Relaxed surfaces of GeIrO4 (Pmma)

Miller indices refer to the conventional cell with roughly a = 6.3 Å, b = 3.0 Å, c = 25.2 Å. A slab's termination, or an adsorbate's site, needn't be the most stable one. Unless it was free, the lattice is the bulk crystal's, which may come from another functional.

A (001) slab (8 Ge, 8 Ir and 32 O atoms), relaxed in RPBE:
48
Lattice="3.0815 0 0 0 6.4254 0 0 0 39.3606" pbc="T T F"
O 1.541 1.606 7.108
Ge 0 1.606 8.159
O 0 3.633 8.204
O 0 6.006 8.204
Ge 1.541 4.819 8.494
O 1.541 1.606 9.574
O 1.541 4.819 10.331
Ge 1.541 1.606 11.446
O 0 0.348 11.542
O 0 2.865 11.542
Ge 0 4.819 11.584
O 1.541 4.819 12.756
O 1.541 1.606 13.454
Ir 0 1.606 14.741
O 0 3.562 14.765
Ir 1.541 4.819 14.789
O 0 6.076 14.765
O 1.541 1.606 16.032
O 1.541 4.819 16.783
O 0 0.354 18.038
Ir 1.541 1.606 18.028
O 0 2.859 18.038
Ir 0 4.819 18.056
O 1.541 4.819 19.337
O 1.541 1.606 20.024
Ir 0 1.606 21.304
O 0 3.566 21.323
Ir 1.541 4.819 21.333
O 0 6.072 21.323
O 1.541 1.606 22.578
O 1.541 4.819 23.329
O 0 0.35 24.596
Ir 1.541 1.606 24.572
O 0 2.863 24.596
Ir 0 4.819 24.62
O 1.541 4.819 25.907
O 1.541 1.606 26.605
Ge 0 1.606 27.777
O 0 3.56 27.819
O 0 6.078 27.819
Ge 1.541 4.819 27.915
O 1.541 1.606 29.03
O 1.541 4.819 29.787
Ge 1.541 1.606 30.866
O 0 0.42 31.157
O 0 2.793 31.157
Ge 0 4.819 31.201
O 1.541 4.819 32.252

A (001) slab with O added as an adsorbate (16 Ge, 16 Ir and 65 O atoms), relaxed in RPBE with the first 82 atoms held:
97
Lattice="6.163 0 0 0 6.4254 0 0 0 39.3606" pbc="T T F"
O 1.541 1.606 5.858
O 4.622 1.606 5.858
Ge 0 1.606 6.909
Ge 3.082 1.606 6.909
O 0 3.633 6.954
O 3.082 3.633 6.954
O 0 6.006 6.954
O 3.082 6.006 6.954
Ge 1.541 4.819 7.244
Ge 4.622 4.819 7.244
O 1.541 1.606 8.324
O 4.622 1.606 8.324
O 1.541 4.819 9.081
O 4.622 4.819 9.081
Ge 1.541 1.606 10.196
Ge 4.622 1.606 10.196
O 0 0.348 10.292
O 3.082 0.348 10.292
O 0 2.865 10.292
O 3.082 2.865 10.292
Ge 0 4.819 10.334
Ge 3.082 4.819 10.334
O 1.541 4.819 11.506
O 4.622 4.819 11.506
O 1.541 1.606 12.204
O 4.622 1.606 12.204
Ir 0 1.606 13.491
Ir 3.082 1.606 13.491
O 0 3.562 13.515
O 3.082 3.562 13.515
Ir 1.541 4.819 13.539
Ir 4.622 4.819 13.539
O 0 6.076 13.515
O 3.082 6.076 13.515
O 1.541 1.606 14.782
O 4.622 1.606 14.782
O 1.541 4.819 15.533
O 4.622 4.819 15.533
O 0 0.354 16.788
O 3.082 0.354 16.788
Ir 1.541 1.606 16.778
Ir 4.622 1.606 16.778
O 0 2.859 16.788
O 3.082 2.859 16.788
Ir 0 4.819 16.806
Ir 3.082 4.819 16.806
O 1.541 4.819 18.087
O 4.622 4.819 18.087
O 1.541 1.606 18.774
O 4.622 1.606 18.774
Ir 0 1.606 20.054
Ir 3.082 1.606 20.054
O 0 3.566 20.073
O 3.082 3.566 20.073
Ir 1.541 4.819 20.083
Ir 4.622 4.819 20.083
O 0 6.072 20.073
O 3.082 6.072 20.073
O 1.541 1.606 21.328
O 4.622 1.606 21.328
O 1.541 4.819 22.079
O 4.622 4.819 22.079
O 0 0.35 23.346
O 3.082 0.35 23.346
Ir 1.541 1.606 23.322
Ir 4.622 1.606 23.322
O 0 2.863 23.346
O 3.082 2.863 23.346
Ir 0 4.819 23.37
Ir 3.082 4.819 23.37
O 1.541 4.819 24.657
O 4.622 4.819 24.657
O 1.541 1.606 25.355
O 4.622 1.606 25.355
Ge 0 1.606 26.527
Ge 3.082 1.606 26.527
O 0 3.56 26.569
O 3.082 3.56 26.569
O 0 6.078 26.569
O 3.082 6.078 26.569
Ge 1.541 4.819 26.665
Ge 4.622 4.819 26.665
O 1.479 1.644 27.825
O 4.577 1.65 27.769
O 4.601 4.736 28.548
O 1.527 4.784 28.52
O 5.978 0.424 29.64
Ge 4.475 1.564 29.593
Ge 1.563 1.478 29.659
O 3.021 2.776 29.843
O 3.005 0.374 29.855
Ge 2.851 4.739 29.928
Ge 5.87 4.982 30.002
O 5.671 2.835 30.391
O 1.286 4.955 30.96
O 4.336 4.976 31.029
O 0.687 2.285 31.059

A (001) slab (16 Ge, 16 Ir and 64 O atoms), relaxed in RPBE with the first 82 atoms held:
96
Lattice="6.163 0 0 0 6.4254 0 0 0 39.3606" pbc="T T F"
O 1.541 1.606 5.858
O 4.622 1.606 5.858
Ge 0 1.606 6.909
Ge 3.082 1.606 6.909
O 0 3.633 6.954
O 3.082 3.633 6.954
O 0 6.006 6.954
O 3.082 6.006 6.954
Ge 1.541 4.819 7.244
Ge 4.622 4.819 7.244
O 1.541 1.606 8.324
O 4.622 1.606 8.324
O 1.541 4.819 9.081
O 4.622 4.819 9.081
Ge 1.541 1.606 10.196
Ge 4.622 1.606 10.196
O 0 0.348 10.292
O 3.082 0.348 10.292
O 0 2.865 10.292
O 3.082 2.865 10.292
Ge 0 4.819 10.334
Ge 3.082 4.819 10.334
O 1.541 4.819 11.506
O 4.622 4.819 11.506
O 1.541 1.606 12.204
O 4.622 1.606 12.204
Ir 0 1.606 13.491
Ir 3.082 1.606 13.491
O 0 3.562 13.515
O 3.082 3.562 13.515
Ir 1.541 4.819 13.539
Ir 4.622 4.819 13.539
O 0 6.076 13.515
O 3.082 6.076 13.515
O 1.541 1.606 14.782
O 4.622 1.606 14.782
O 1.541 4.819 15.533
O 4.622 4.819 15.533
O 0 0.354 16.788
O 3.082 0.354 16.788
Ir 1.541 1.606 16.778
Ir 4.622 1.606 16.778
O 0 2.859 16.788
O 3.082 2.859 16.788
Ir 0 4.819 16.806
Ir 3.082 4.819 16.806
O 1.541 4.819 18.087
O 4.622 4.819 18.087
O 1.541 1.606 18.774
O 4.622 1.606 18.774
Ir 0 1.606 20.054
Ir 3.082 1.606 20.054
O 0 3.566 20.073
O 3.082 3.566 20.073
Ir 1.541 4.819 20.083
Ir 4.622 4.819 20.083
O 0 6.072 20.073
O 3.082 6.072 20.073
O 1.541 1.606 21.328
O 4.622 1.606 21.328
O 1.541 4.819 22.079
O 4.622 4.819 22.079
O 0 0.35 23.346
O 3.082 0.35 23.346
Ir 1.541 1.606 23.322
Ir 4.622 1.606 23.322
O 0 2.863 23.346
O 3.082 2.863 23.346
Ir 0 4.819 23.37
Ir 3.082 4.819 23.37
O 1.541 4.819 24.657
O 4.622 4.819 24.657
O 1.541 1.606 25.355
O 4.622 1.606 25.355
Ge 0 1.606 26.527
Ge 3.082 1.606 26.527
O 0 3.56 26.569
O 3.082 3.56 26.569
O 0 6.078 26.569
O 3.082 6.078 26.569
Ge 1.541 4.819 26.665
Ge 4.622 4.819 26.665
O 1.544 1.607 27.781
O 4.626 1.608 27.781
O 1.541 4.821 28.537
O 4.621 4.821 28.537
Ge 1.547 1.609 29.617
Ge 4.628 1.608 29.617
O 0.009 0.423 29.906
O 3.09 0.423 29.909
O 0.008 2.796 29.911
O 3.09 2.795 29.908
Ge 0.017 4.821 29.952
Ge 3.099 4.822 29.952
O 1.557 4.822 31.003
O 4.639 4.823 31.003

A (001) slab with Cl added as an adsorbate (1 Cl, 16 Ge, 16 Ir and 64 O atoms), relaxed in RPBE with the first 82 atoms held:
97
Lattice="6.163 0 0 0 6.4254 0 0 0 39.3606" pbc="T T F"
O 1.541 1.606 5.858
O 4.622 1.606 5.858
Ge 0 1.606 6.909
Ge 3.082 1.606 6.909
O 0 3.633 6.954
O 3.082 3.633 6.954
O 0 6.006 6.954
O 3.082 6.006 6.954
Ge 1.541 4.819 7.244
Ge 4.622 4.819 7.244
O 1.541 1.606 8.324
O 4.622 1.606 8.324
O 1.541 4.819 9.081
O 4.622 4.819 9.081
Ge 1.541 1.606 10.196
Ge 4.622 1.606 10.196
O 0 0.348 10.292
O 3.082 0.348 10.292
O 0 2.865 10.292
O 3.082 2.865 10.292
Ge 0 4.819 10.334
Ge 3.082 4.819 10.334
O 1.541 4.819 11.506
O 4.622 4.819 11.506
O 1.541 1.606 12.204
O 4.622 1.606 12.204
Ir 0 1.606 13.491
Ir 3.082 1.606 13.491
O 0 3.562 13.515
O 3.082 3.562 13.515
Ir 1.541 4.819 13.539
Ir 4.622 4.819 13.539
O 0 6.076 13.515
O 3.082 6.076 13.515
O 1.541 1.606 14.782
O 4.622 1.606 14.782
O 1.541 4.819 15.533
O 4.622 4.819 15.533
O 0 0.354 16.788
O 3.082 0.354 16.788
Ir 1.541 1.606 16.778
Ir 4.622 1.606 16.778
O 0 2.859 16.788
O 3.082 2.859 16.788
Ir 0 4.819 16.806
Ir 3.082 4.819 16.806
O 1.541 4.819 18.087
O 4.622 4.819 18.087
O 1.541 1.606 18.774
O 4.622 1.606 18.774
Ir 0 1.606 20.054
Ir 3.082 1.606 20.054
O 0 3.566 20.073
O 3.082 3.566 20.073
Ir 1.541 4.819 20.083
Ir 4.622 4.819 20.083
O 0 6.072 20.073
O 3.082 6.072 20.073
O 1.541 1.606 21.328
O 4.622 1.606 21.328
O 1.541 4.819 22.079
O 4.622 4.819 22.079
O 0 0.35 23.346
O 3.082 0.35 23.346
Ir 1.541 1.606 23.322
Ir 4.622 1.606 23.322
O 0 2.863 23.346
O 3.082 2.863 23.346
Ir 0 4.819 23.37
Ir 3.082 4.819 23.37
O 1.541 4.819 24.657
O 4.622 4.819 24.657
O 1.541 1.606 25.355
O 4.622 1.606 25.355
Ge 0 1.606 26.527
Ge 3.082 1.606 26.527
O 0 3.56 26.569
O 3.082 3.56 26.569
O 0 6.078 26.569
O 3.082 6.078 26.569
Ge 1.541 4.819 26.665
Ge 4.622 4.819 26.665
O 4.619 1.607 27.708
O 1.537 1.607 27.786
O 1.538 4.819 28.507
O 4.618 4.819 28.504
Ge 4.613 1.607 29.551
O 3.128 0.396 29.777
O 6.096 0.396 29.78
O 3.128 2.817 29.778
O 6.096 2.817 29.78
Ge 1.532 1.606 29.862
Ge 3.079 4.819 29.891
Ge 6.131 4.819 29.897
O 1.525 4.82 30.946
O 4.604 4.819 30.976
Cl 1.532 1.606 32.101
